Relaxed crystal structures

AsTeSe4 (C2/m), relaxed in vdW-DF-cx:
{"group": "C2/m", "cell": {"a": 12.126, "b": 3.751, "c": 6.508, "beta": 100.01}, "sites": [["As", "2a", 0, 0, 0], ["Te", "2d", 0, 0.5, 0.5], ["Se", "4i", 0.1417, 0, 0.3638], ["Se", "4i", 0.3632, 0, 0.1083]]}

CaSn2As2 (R-3m), relaxed in vdW-DF-cx:
{"group": "R-3m", "cell": {"a": 4.155, "c": 25.887}, "sites": [["Ca", "3a", 0, 0, 0], ["Sn", "6c", 0, 0, 0.2103], ["As", "6c", 0, 0, 0.4023]]}

As3Se2 (R-3m), relaxed in vdW-DF-cx:
{"group": "R-3m", "cell": {"a": 3.733, "c": 25.9}, "sites": [["As", "3a", 0, 0, 0], ["As", "6c", 0, 0, 0.3959], ["Se", "6c", 0, 0, 0.2094]]}

HfTeS (P3m1), relaxed in vdW-DF-cx:
{"group": "P3m1", "cell": {"a": 3.737, "c": 6.298}, "sites": [["Hf", "1a", 0, 0, 0], ["Te", "1b", "1/3", "2/3", 0.3029], ["S", "1c", "2/3", "1/3", 0.7897]]}

TeSe4I (C2/m), relaxed in vdW-DF-cx:
{"group": "C2/m", "cell": {"a": 13.664, "b": 3.245, "c": 7.832, "beta": 109.52}, "sites": [["I", "2a", 0, 0, 0], ["Te", "2d", 0, 0.5, 0.5], ["Se", "4i", 0.184, 0, 0.3203], ["Se", "4i", 0.3164, 0, 0.2018]]}

SbSe4I (C2/m), relaxed in vdW-DF-cx:
{"group": "C2/m", "cell": {"a": 11.373, "b": 3.88, "c": 7.776, "beta": 99.37}, "sites": [["I", "2a", 0, 0, 0], ["Sb", "2d", 0, 0.5, 0.5], ["Se", "4i", 0.1622, 0, 0.4471], ["Se", "4i", 0.3711, 0, 0.153]]}
